Relaxed structures from a DFT study of N on O's site in amorphous Ga2O3

They can include metastable forms and reference structures, such as a clean host or a free molecule. Learned potentials proposed many of the starting structures, and made any amorphous part.

A periodic cell (Ga72NO107, charge -1), relaxed in HSE06:
180
Lattice="12.8654 0 0 0 12.8654 0 0 0 12.8654" pbc="T T T"
O 7.6 4.795 0.018
O 2.235 9.545 0.041
O 4.99 11.203 0.123
O 12.767 12.038 0.074
Ga 10.674 6.207 0.159
O 6.449 7.156 0.275
Ga 5.881 4.261 0.4
Ga 6.828 11.195 0.404
O 3.388 0.951 0.52
O 12.244 9.256 0.507
O 1.753 6.284 0.585
Ga 7.012 1.329 0.746
Ga 1.919 2.049 0.995
Ga 7.951 6.523 0.977
Ga 2.193 8.017 1.017
O 2.55 3.843 1.078
O 9.871 10.077 1.066
Ga 11.409 11.196 1.102
Ga 5.262 8.178 1.183
Ga 4.327 12.425 1.346
O 8.327 2.393 1.403
O 12.757 4.151 1.438
Ga 11.403 1.463 1.741
O 5.851 0.499 1.944
O 10.983 6.24 1.945
O 10.61 12.7 1.891
O 0.394 1.473 2.001
O 3.7 7.688 1.977
Ga 1.463 5.192 2.065
O 7.607 11.392 2.087
O 5.475 4.092 2.205
O 5.95 9.505 2.158
Ga 12.287 8.887 2.342
O 8.354 5.65 2.544
Ga 8.599 9.916 2.462
O 8.372 8.113 2.596
O 1.162 8.328 2.604
O 10.665 2.851 2.7
O 12.31 10.728 2.726
Ga 11.578 4.608 2.823
O 3.724 11.512 2.803
O 2.688 2.243 3.014
Ga 3.811 3.722 2.987
O 5.884 6.724 3.063
O 3.012 5.383 3.241
Ga 6.792 4.967 3.33
Ga 9.915 6.824 3.409
Ga 6.823 12.761 3.469
Ga 8.986 2.416 3.574
O 0.334 5.392 3.574
Ga 9.817 12.396 3.626
Ga 1.082 1.721 3.697
Ga 4.128 6.909 3.656
O 11.193 8.29 3.688
Ga 5.293 9.91 3.786
N 8.45 0.673 3.884
O 9.515 10.586 3.937
O 7.426 3.342 3.954
Ga 7.323 7.472 4.141
O 10.554 5.205 4.236
Ga 1.997 8.891 4.158
Ga 2.747 11.915 4.229
O 1.216 0.027 4.288
O 3.839 8.844 4.301
Ga 12.732 11.529 4.364
O 11.387 0.053 4.511
O 6.011 11.419 4.563
O 5.639 0.982 4.74
O 1.555 10.542 4.715
O 4.534 3.658 4.773
O 12.852 2.521 4.91
O 9.089 7.572 4.966
O 6.443 8.844 4.961
Ga 10.4 9.391 5.049
Ga 6.124 2.653 5.062
O 6.991 5.796 5.057
Ga 0.65 6.117 5.246
O 9.993 2.734 5.363
O 1.68 7.62 5.433
O 4.097 6.526 5.53
Ga 11.352 1.537 5.618
O 11.894 10.436 5.662
Ga 10.613 4.48 5.906
Ga 3.668 4.799 5.939
O 3.557 12.147 5.869
O 1.775 4.699 5.955
Ga 5.397 12.501 5.991
O 12.047 6.326 6.329
Ga 0.731 3.294 6.456
O 6.788 3.297 6.608
Ga 7.553 4.998 6.586
Ga 3.244 7.731 6.699
O 9.323 5.414 6.809
Ga 6.396 8.811 6.762
O 9.792 9.163 6.767
Ga 9.282 7.313 6.881
O 11.899 3.691 7.05
O 8.847 11.913 7.145
O 1.515 1.82 7.171
Ga 2.534 11.32 7.175
O 11.602 0.736 7.313
O 2.971 9.519 7.267
Ga 12.451 10.409 7.411
O 6.223 0.075 7.527
O 7.535 7.586 7.489
O 6.005 10.393 7.563
O 4.189 4.59 7.672
O 0.826 11.771 7.665
O 4.978 8.019 7.77
Ga 12.091 7.046 8.039
O 0.173 8.739 7.952
Ga 10.111 12.757 8.022
Ga 5.789 3.59 8.181
O 2.389 6.905 8.172
Ga 7.408 11.56 8.206
O 4.646 2.069 8.258
Ga 2.885 2.317 8.331
O 6.804 5.183 8.268
O 10.356 7.539 8.524
Ga 0.28 0.819 8.562
O 11.023 10.883 8.642
O 3.66 11.685 8.594
Ga 9.827 9.336 8.684
Ga 4.414 9.86 8.696
Ga 6.15 6.813 8.769
Ga 11.65 3.874 8.926
O 2.147 3.827 9.061
O 12.434 5.571 9.137
Ga 1.709 8.421 9.105
Ga 5.978 0.92 9.209
Ga 3.159 5.462 9.169
O 8.212 9.994 9.237
O 6.935 2.547 9.312
O 9.906 3.889 9.277
O 9.578 0.898 9.43
O 12.707 2.463 9.491
O 2.056 1.078 9.552
Ga 8.77 2.591 9.663
O 7.264 12.523 9.842
O 4.784 6.084 9.885
O 3.066 9.265 9.932
Ga 3.191 12.586 10.095
O 12.419 12.81 10.148
O 0.524 7.783 10.33
O 5.334 10.221 10.332
O 6.715 7.639 10.363
Ga 6.972 9.455 10.501
Ga 11.383 11.23 10.491
O 4.681 0.693 10.621
Ga 1.403 2.897 10.595
O 2.282 5.807 10.839
Ga 0.409 5.978 10.789
O 10.486 9.249 10.919
O 0.026 10.236 10.896
Ga 8.675 0.162 11.07
O 3.152 3.207 11.432
O 0.292 4.216 11.443
O 8.653 2.14 11.474
Ga 5.345 6.884 11.513
Ga 12.192 8.578 11.538
O 2.691 11.553 11.483
Ga 3.867 9.969 11.64
O 10.133 11.978 11.575
Ga 12.466 0.68 11.828
Ga 4.255 1.862 11.963
O 12.001 6.753 11.989
O 1.043 1.788 12.157
O 7.644 9.852 12.194
Ga 1.142 10.83 12.216
O 4.457 8.334 12.309
Ga 2.873 4.929 12.361
Ga 9.373 9.201 12.392
O 4.662 5.371 12.506
O 7.492 12.786 12.552
O 5.814 2.495 12.696
Ga 12.054 3.581 12.705
O 10.38 4.412 12.663
O 11.347 1.855 12.772
Ga 8.837 3.391 12.811
O 9.261 7.354 12.805
